Relaxed structures from a DFT study of these cases:
- the sublimation Zn2(C10H14NO)2(Et)2(s) → Zn2(C10H14NO)2(Et)2(g) (C10H14NO has SMILES Cc1cccc(CC(C)(C)[O-])n1); molecular crystal, 1 formula unit per primitive cell
- the sublimation 1/2 Zn2(C10H14NO)2(Et)2(s) → ZnC12H19NO(g) (C10H14NO has SMILES Cc1cccc(CC(C)(C)[O-])n1); molecular crystal, 1 formula unit per primitive cell
- solid Zn2(C10H14NO)2(Et)2 (C10H14NO has SMILES Cc1cccc(CC(C)(C)[O-])n1); molecular crystal, 1 formula unit per primitive cell
- gaseous Zn2(C10H14NO)2(Et)2 (C10H14NO has SMILES Cc1cccc(CC(C)(C)[O-])n1); 1 formula unit per primitive cell
- gaseous ZnC12H19NO, the monomer of Zn2(C10H14NO)2(Et)2 (C10H14NO has SMILES Cc1cccc(CC(C)(C)[O-])n1); 1 formula unit per primitive cell

They can include metastable forms, forms that only their symmetry keeps from distorting, and reference structures, such as a clean host or a free molecule. Many lattices were held, and may come from another functional.

The crystal (24 C, 38 H, 2 N, 2 O and 2 Zn atoms), relaxed in rev-vdW-DF2 with the lattice free:
68
Lattice="9.0525 0.0628 -0.0169 -3.854 8.2301 -0.016 -1.0694 -4.6319 8.0181" pbc="T T T"
H 7.306 1.684 0.001
C 4.231 0.877 0.14
C 4.457 8.008 0.164
H 1.265 0.578 0.394
H -1.278 5.538 0.638
H 3.351 1.185 0.735
H -0.602 3.882 0.739
C 0.425 0.263 1.036
O 3.472 7.433 1.016
Zn 3.18 5.384 1.077
Zn 5.377 -0.298 1.258
C -0.917 4.758 1.329
O 1.232 5.884 1.307
H 0.109 1.136 1.629
H 5.209 3.907 1.606
H 0.784 -0.52 1.724
H -1.756 4.445 1.973
C 4.328 4.215 2.199
C 0.25 5.308 2.163
H 1.258 3.404 2.343
H 3.024 -1.073 2.439
H 3.792 3.275 2.428
H -1.543 1.058 2.658
C 0.855 4.186 3.007
H 1.989 1.352 3.139
H 6.271 2.315 3.074
C -0.356 6.407 3.083
H -3.709 5.774 3.281
N 5.308 -0.231 3.407
C -2.097 1.49 3.503
C 4.777 4.915 3.49
H 1.68 4.559 3.635
H 0.098 3.726 3.665
H -1.149 5.958 3.703
C 4.486 -1.137 3.985
H 3.914 5.229 4.108
H 0.504 -0.366 4.218
C 6.171 0.479 4.171
C 2.038 1.17 4.215
H -1.394 1.975 4.195
H -3.624 4.231 4.159
H 3.636 2.591 4.565
C 1.214 0.216 4.81
C 2.953 1.86 5.003
C 4.546 -1.403 5.355
C 6.281 0.244 5.544
H 3.865 -2.135 5.794
C 5.461 -0.711 6.141
H -0.161 -1.583 6.169
C 1.32 -0.019 6.183
H -2.061 0.765 6.151
H -0.283 3.465 6.23
H -1.794 4.405 6.2
C 3.009 1.594 6.373
H 4.79 2.728 6.644
H 7.4 -3.269 6.698
H 1.962 4.131 6.708
C -1.144 3.779 6.849
C 0.53 -1.089 6.866
N 2.183 0.689 6.949
H -1.714 2.859 7.073
H 5.513 -0.894 7.216
H 1.212 -1.844 7.296
C 3.995 2.279 7.262
C 6.641 -3.728 7.354
H -0.037 -0.65 7.699
H 3.7 -2.817 7.931
H 4.467 1.528 7.922

A free molecule (24 C, 38 H, 2 N, 2 O and 2 Zn atoms), relaxed in rev-vdW-DF2:
68
pbc="F F F"
H -1.58 -4.338 -3.794
H 2.099 4.188 3.401
H -3.094 -2.337 -3.829
H 3.306 2.005 3.662
H 0.778 -4.05 -2.98
H -0.316 4.156 2.715
H -1.992 0.951 -3.698
H -2.465 0.649 -2.014
H -3.463 -0.008 -3.354
H 3.333 -0.411 3.355
H 2.001 -1.182 2.438
H 1.843 -0.932 4.187
H 3.651 -0.235 -0.549
H 4.174 -1.946 -0.607
H 3.623 -1.229 0.929
H 1.775 -2.979 1.235
H 2.364 -3.791 -0.238
H 0.645 -3.313 -0.096
H -2.352 3.903 0.221
H -1.863 2.979 -1.226
H -0.654 3.371 0.018
H -3.802 1.43 -0.673
H -4.164 2.144 0.916
H -3.715 0.415 0.792
H 1.678 3.374 -0.093
H 2.867 3.78 -1.347
H 2.967 2.232 -0.48
H -2.991 -3.744 1.026
H -1.721 -3.249 -0.11
H -3.037 -2.135 0.273
H 2.555 -2.518 -2.399
H 2.25 -0.761 -2.431
H -2.224 1.02 2.59
H -2.34 2.795 2.471
H 1.975 1.92 -2.82
H 0.672 3.031 -2.412
H -0.879 -3.079 2.296
H -2.206 -1.99 2.687
C -1.228 -3.367 -3.439
C 1.595 3.245 3.184
C -2.072 -2.26 -3.453
C 2.271 2.035 3.318
C 0.077 -3.213 -2.983
C 0.259 3.232 2.793
C -1.6 -1.031 -2.986
C 1.607 0.843 3.021
C 0.498 -1.96 -2.525
C -0.354 2.01 2.501
N -0.344 -0.902 -2.505
N 0.331 0.846 2.576
O 1.12 -0.65 0.022
O -1.227 0.714 0.055
C -2.44 0.207 -3.019
C 2.242 -0.493 3.257
C 3.453 -1.244 -0.156
C 1.678 -3.014 0.139
C -1.705 3.086 -0.141
C -3.519 1.421 0.39
C 2.263 2.953 -0.929
C -2.363 -2.889 0.713
C 1.888 -1.723 -2.029
C -1.791 1.912 2.105
C 2.003 -1.645 -0.472
C -2.031 1.768 0.568
C 1.359 2.284 -1.977
C -1.534 -2.301 1.867
Zn 0.328 0.767 -1.239
Zn -0.461 -0.751 1.281

A free molecule (24 C, 38 H, 2 N, 2 O and 2 Zn atoms), relaxed in rev-vdW-DF2:
68
pbc="F F F"
H 3.106 -1.583 4.801
H -5.024 2.786 -3.491
H 1.64 -3.354 3.8
H -3.444 4.374 -2.357
H 3.773 0.378 3.381
H -4.899 0.348 -2.918
H 1.112 -3.793 0.357
H -0.301 -2.876 0.893
H 0.369 -4.181 1.938
H -1.627 4.748 -0.833
H -0.503 3.357 -0.678
H -1.704 3.662 0.587
H 3.304 3.34 -0.184
H 1.646 3.556 -0.806
H 2.694 2.297 -1.508
H 1.051 1.759 2.458
H 0.624 3.201 1.507
H 2.265 3.043 2.184
H -2.132 -1.249 -3.683
H -0.432 -1.553 -3.231
H -1.141 0.06 -2.973
H -0.924 -3.436 -1.634
H -2.602 -3.354 -2.238
H -2.279 -3.292 -0.479
H 4.224 -1.545 -1.125
H 4.255 -2.649 -2.511
H 3.354 -3.08 -1.044
H -1.55 -0.208 4.379
H -0.041 -0.121 3.451
H -1.286 -1.293 2.998
H 3.886 1.365 1.206
H 3.404 0.388 -0.202
H -3.304 -0.976 -0.082
H -3.96 -1.382 -1.688
H 1.776 -2.29 -2.88
H 2.626 -0.753 -2.967
H -1.608 1.786 2.8
H -2.851 0.619 2.362
C 2.76 -1.499 3.769
C -4.296 2.422 -2.764
C 1.945 -2.484 3.217
C -3.419 3.305 -2.138
C 3.129 -0.41 2.986
C -4.23 1.07 -2.447
C 1.508 -2.351 1.896
C -2.497 2.811 -1.213
C 2.676 -0.333 1.665
C -3.289 0.626 -1.512
N 1.871 -1.288 1.146
N -2.438 1.494 -0.917
O 0.803 1.074 -0.158
O -0.83 -1.027 -0.555
C 0.619 -3.366 1.246
C -1.531 3.706 -0.501
C 2.419 2.808 -0.572
C 1.431 2.486 1.725
C -1.35 -1.021 -2.94
C -1.91 -2.977 -1.468
C 3.603 -2.241 -1.717
C -1.131 -0.26 3.356
C 3.052 0.799 0.761
C -3.163 -0.828 -1.168
C 1.881 1.784 0.438
C -1.778 -1.448 -1.527
C 2.342 -1.563 -2.27
C -1.756 0.766 2.401
Zn 1.141 -0.829 -0.878
Zn -1.059 0.676 0.548

A free molecule (12 C, 19 H, 1 N, 1 O and 1 Zn atoms), relaxed in rev-vdW-DF2:
34
pbc="F F F"
H -2.994 -2.911 -2.152
H -3.149 -0.56 -3.013
H -1.153 -3.488 -0.549
H -0.539 1.853 -2.757
H -1.758 2.207 -1.527
H -2.275 1.641 -3.136
H 1.944 4.009 1.094
H 2.542 4.706 -0.426
H 3.2 3.171 0.176
H 2.668 -1.351 2.288
H 1.621 -2.671 2.902
H 1.614 -1.065 3.695
H -0.892 -0.967 3.396
H -0.942 -2.525 2.519
H -1.618 -1.044 1.774
H 0.828 -2.872 0.56
H 1.719 -1.428 0.015
H 1.538 2.772 -1.723
H 0.291 3.612 -0.809
O 0.679 0.315 1.697
C -2.277 -2.153 -1.83
C -2.369 -0.847 -2.307
C -1.258 -2.476 -0.943
C -1.442 0.106 -1.879
C -0.345 -1.49 -0.554
N -0.45 -0.221 -1.017
Zn 0.665 1.293 0.128
C -1.51 1.526 -2.358
C 2.273 3.758 0.074
C 1.686 -1.585 2.728
C -0.806 -1.436 2.405
C 0.753 -1.782 0.417
C 1.193 2.985 -0.695
C 0.565 -1.081 1.806

A free molecule (12 C, 19 H, 1 N, 1 O and 1 Zn atoms), relaxed in rev-vdW-DF2:
34
pbc="F F F"
H 3.283 0.548 3.316
H 3.126 -1.816 2.493
H 1.962 2.325 2.136
H 1.8 -2.762 -0.673
H 0.583 -3.094 0.564
H 2.304 -3.391 0.924
H -1.571 -1.371 -3.997
H -2.693 -2.249 -2.951
H -1.612 -3.145 -4.038
H -1.68 3.023 -1.521
H -1.672 3.926 0.028
H -3.033 2.836 -0.379
H -2.678 1.638 1.817
H -1.25 2.631 2.237
H -1.127 0.846 2.178
H 0.595 2.966 0.339
H 0.478 1.904 -1.088
H 0.398 -2.364 -2.706
H -0.723 -3.241 -1.67
O -1.706 0.601 -0.418
C 2.648 0.298 2.464
C 2.561 -1.017 2.012
C 1.92 1.285 1.811
C 1.742 -1.314 0.92
C 1.122 0.94 0.714
N 1.041 -0.343 0.288
Zn -0.66 -0.793 -1.035
C 1.607 -2.718 0.408
C -1.674 -2.269 -3.368
C -1.945 2.972 -0.454
C -1.587 1.726 1.703
C 0.296 1.961 0
C -0.612 -2.314 -2.26
C -1.245 1.773 0.205
